Relaxed structures: Ta2AgAl3

One point defect at a time was put into Ta2AgAl3: Ag vacancy; Al-on-Ag antisite; Ag-on-Ta antisite. The perfect cell has 36 atoms. Its lattice was held, and the atoms relaxed.

Ta2AgAl3 (P63/mmc), relaxed in PBEsol:
{"group": "P6_3/mmc", "cell": {"a": 5.174, "c": 8.085}, "sites": [["Ag", "2a", 0, 0, 0], ["Al", "6h", 0.1728, 0.3457, 0.25], ["Ta", "4f", "1/3", "2/3", 0.5707]]}

A neutral Ag vacancy in Ta2AgAl3 (P63/mmc), 36-atom cell, relaxed in r2SCAN:
{"group": "R-3", "cell": {"a": 8.995, "c": 24.333}, "sites": [["Ag", "3b", 0, 0, 0.5], ["Ag", "6c", 0, 0, 0.1623], ["Ag", "6c", 0, 0, 0.3325], ["Al", "18f", 0.0002, 0.8327, 0.926], ["Al", "18f", 0.0033, 0.175, 0.7521], ["Al", "18f", 0.0037, 0.8278, 0.5831], ["Ta", "18f", 0.0004, 0.6674, 0.8101], ["Ta", "18f", 0.0007, 0.3386, 0.9765]]}

A neutral Ag vacancy in Ta2AgAl3 (P63/mmc), 36-atom cell, relaxed in PBEsol:
{"group": "R-3", "cell": {"a": 8.962, "c": 24.255}, "sites": [["Ag", "3b", 0, 0, 0.5], ["Ag", "6c", 0, 0, 0.1616], ["Ag", "6c", 0, 0, 0.3323], ["Al", "18f", 0.0003, 0.1671, 0.9272], ["Al", "18f", 0.0039, 0.8286, 0.7525], ["Al", "18f", 0.0045, 0.1764, 0.583], ["Ta", "18f", 0.0002, 0.3328, 0.8099], ["Ta", "18f", 0.0008, 0.6606, 0.9763]]}

A neutral Al-on-Ag antisite in Ta2AgAl3 (P63/mmc), 36-atom cell, relaxed in r2SCAN:
{"group": "R-3", "cell": {"a": 8.995, "c": 24.333}, "sites": [["Ag", "3b", 0, 0, 0.5], ["Ag", "6c", 0, 0, 0.1678], ["Ag", "6c", 0, 0, 0.3336], ["Al", "3a", 0, 0, 0], ["Al", "18f", 0, 0.1733, 0.0849], ["Al", "18f", 0.0009, 0.1732, 0.4166], ["Al", "18f", 0.0012, 0.8275, 0.2506], ["Ta", "18f", 0, 0.6671, 0.1435], ["Ta", "18f", 0.0001, 0.6739, 0.0227]]}

A neutral Al-on-Ag antisite in Ta2AgAl3 (P63/mmc), 36-atom cell, relaxed in PBEsol:
{"group": "R-3", "cell": {"a": 8.962, "c": 24.255}, "sites": [["Ag", "3b", 0, 0, 0.5], ["Ag", "6c", 0, 0, 0.1679], ["Ag", "6c", 0, 0, 0.3336], ["Al", "3a", 0, 0, 0], ["Al", "18f", 0, 0.8266, 0.0851], ["Al", "18f", 0.0009, 0.8277, 0.4166], ["Al", "18f", 0.0012, 0.1737, 0.2507], ["Ta", "18f", 0, 0.333, 0.1434], ["Ta", "18f", 0.0002, 0.3265, 0.0228]]}

A neutral Ag-on-Ta antisite in Ta2AgAl3 (P63/mmc), 36-atom cell, relaxed in r2SCAN:
{"group": "R3", "cell": {"a": 8.995, "c": 24.333}, "sites": [["Ag", "3a", 0, 0, 0.9824], ["Ag", "9b", 0.0001, 0.6719, 0.9998], ["Ag", "9b", 0.003, 0.6683, 0.5003], ["Al", "9b", 0.0002, 0.84, 0.7494], ["Al", "9b", 0.0005, 0.8388, 0.0855], ["Al", "9b", 0.0056, 0.4952, 0.2493], ["Al", "9b", 0.1608, 0.1602, 0.4165], ["Al", "9b", 0.1624, 0.3395, 0.9157], ["Al", "9b", 0.1624, 0.3337, 0.2502], ["Ta", "3a", 0, 0, 0.1891], ["Ta", "3a", 0, 0, 0.3101], ["Ta", "3a", 0, 0, 0.5224], ["Ta", "3a", 0, 0, 0.643], ["Ta", "3a", 0, 0, 0.8533], ["Ta", "9b", 0.0006, 0.3406, 0.0238], ["Ta", "9b", 0.001, 0.3343, 0.4761]]}

A neutral Ag-on-Ta antisite in Ta2AgAl3 (P63/mmc), 36-atom cell, relaxed in PBEsol:
{"group": "R3", "cell": {"a": 8.962, "c": 24.255}, "sites": [["Ag", "3a", 0, 0, 0.3508], ["Ag", "9b", 0.0013, 0.6648, 0.1664], ["Ag", "9b", 0.0044, 0.6668, 0.0001], ["Al", "9b", 0.0001, 0.84, 0.5839], ["Al", "9b", 0.0003, 0.4956, 0.4165], ["Al", "9b", 0.0004, 0.8398, 0.9169], ["Al", "9b", 0.006, 0.4958, 0.7509], ["Al", "9b", 0.1617, 0.3385, 0.4173], ["Al", "9b", 0.1618, 0.1612, 0.2479], ["Ta", "3a", 0, 0, 0.0234], ["Ta", "3a", 0, 0, 0.1441], ["Ta", "3a", 0, 0, 0.4799], ["Ta", "3a", 0, 0, 0.6905], ["Ta", "3a", 0, 0, 0.8108], ["Ta", "9b", 0.001, 0.3343, 0.1907], ["Ta", "9b", 0.0065, 0.3338, 0.6428]]}
